Relaxed surfaces of PdZn5 (P-62m)

Miller indices refer to the conventional cell with roughly a = 4.8 Å, c = 4.4 Å. A slab's termination, or an adsorbate's site, needn't be the most stable one. Unless it was free, the lattice is the bulk crystal's, which may come from another functional.

A (11-20) slab (5 Pd and 25 Zn atoms), relaxed in r2SCAN with the first 12 atoms held:
30
Lattice="4.2888 0 0 0 8.2129 0 0 0 24.5569" pbc="T T F"
Zn 0 1.369 10.304
Pd 0 4.106 10.304
Zn 0 6.844 10.304
Zn 2.144 1.374 11.882
Zn 2.144 4.106 11.891
Zn 2.144 6.838 11.882
Pd 0 0 12.675
Zn 0 2.738 12.675
Zn 0 5.475 12.675
Zn 2.144 0 14.262
Zn 2.144 2.732 14.253
Zn 2.144 5.481 14.253
Zn 2.144 1.334 7.259
Zn 2.144 4.106 7.323
Zn 2.144 6.879 7.259
Zn 0 2.73 7.799
Zn 0 5.483 7.799
Pd 0 0 7.961
Zn 2.144 0 9.585
Zn 2.144 2.743 9.599
Zn 2.144 5.47 9.599
Pd 0 4.106 14.947
Zn 0 1.374 14.961
Zn 0 6.839 14.961
Zn 2.144 4.106 16.782
Zn 2.144 1.4 16.878
Zn 2.144 6.813 16.878
Pd 0 0 17.137
Zn 0 2.716 17.232
Zn 0 5.497 17.232

A (0001) slab (4 Pd and 20 Zn atoms), relaxed in r2SCAN with the first 12 atoms held:
24
Lattice="4.7417 0 0 -2.3708 4.1064 0 0 0 29.2908" pbc="T T F"
Zn 1.587 0 11.429
Zn -0.794 1.374 11.429
Zn 1.577 2.732 11.429
Pd 0 0 13.573
Zn 2.371 1.369 13.573
Zn 0 2.738 13.573
Zn 1.587 0 15.718
Zn -0.794 1.374 15.718
Zn 1.577 2.732 15.718
Pd 0 0 17.862
Zn 2.371 1.369 17.862
Zn 0 2.738 17.862
Zn 1.633 0 7.03
Zn -0.816 1.414 7.03
Zn 1.555 2.692 7.03
Pd 0 0 9.233
Zn 2.371 1.369 9.277
Zn 0 2.738 9.277
Zn 1.615 0 20.032
Zn -0.807 1.398 20.032
Zn 1.563 2.708 20.032
Pd 0 0 22.083
Zn 2.371 1.369 22.305
Zn 0 2.738 22.305

A (10-10) slab (4 Pd and 20 Zn atoms), relaxed in r2SCAN:
24
Lattice="4.2888 0 0 0 4.7417 0 0 0 29.3481" pbc="T T F"
Zn 2.144 3.252 7.298
Zn 0 4.662 7.322
Zn 2.144 0.865 8.364
Pd 0 2.32 8.525
Zn 2.144 3.18 9.949
Zn 0 4.725 9.953
Zn 2.144 0.796 11.262
Zn 0 2.352 11.258
Zn 2.144 3.16 12.634
Pd 0 4.728 12.647
Zn 2.144 0.797 14.011
Zn 0 2.356 13.989
Zn 2.144 3.168 15.337
Zn 0 4.727 15.359
Zn 2.144 0.79 16.714
Pd 0 2.357 16.701
Zn 2.144 3.167 18.086
Zn 0 4.723 18.091
Zn 2.144 0.809 19.399
Zn 0 2.354 19.395
Pd 0 4.69 20.823
Zn 2.144 3.236 20.984
Zn 2.144 0.881 22.05
Zn 0 2.292 22.026

A (21-30) slab (7 Pd and 35 Zn atoms), relaxed in r2SCAN with the first 16 atoms held:
42
Lattice="4.2888 0 0 0 12.5454 0 0 0 25.1488" pbc="T T F"
Zn 2.144 3.877 10.764
Zn 0 8.065 10.766
Zn 2.144 1.196 11.289
Pd 0 5.377 11.283
Zn 0 2.688 11.8
Zn 2.144 11.057 11.796
Zn 0 0 12.318
Zn 2.144 8.357 12.316
Zn 2.144 5.677 12.842
Pd 0 9.857 12.835
Zn 2.144 2.992 13.348
Zn 0 7.169 13.353
Zn 2.144 0.293 13.868
Zn 0 4.48 13.87
Pd 0 1.792 14.387
Zn 2.144 10.157 14.394
Zn 2.144 10.069 7.343
Zn 2.144 7.468 7.736
Zn 0 11.448 7.783
Pd 0 8.855 8.244
Zn 2.144 4.815 8.316
Zn 0 6.219 8.534
Zn 2.144 2.14 8.757
Zn 2.144 12.103 9.007
Zn 0 3.563 9.061
Pd 0 0.915 9.679
Zn 2.144 9.284 9.839
Zn 2.144 6.577 10.324
Zn 0 10.774 10.291
Zn 0 11.656 14.83
Zn 2.144 7.497 14.853
Zn 0 8.953 15.337
Zn 2.144 4.736 15.598
Pd 0 6.229 15.915
Zn 2.144 2.128 16.116
Zn 0 3.582 16.366
Zn 2.144 12.061 16.743
Zn 0 0.853 16.846
Pd 0 10.737 17.227
Zn 2.144 6.778 17.364
Zn 2.144 9.418 17.526
Zn 0 8.093 17.772
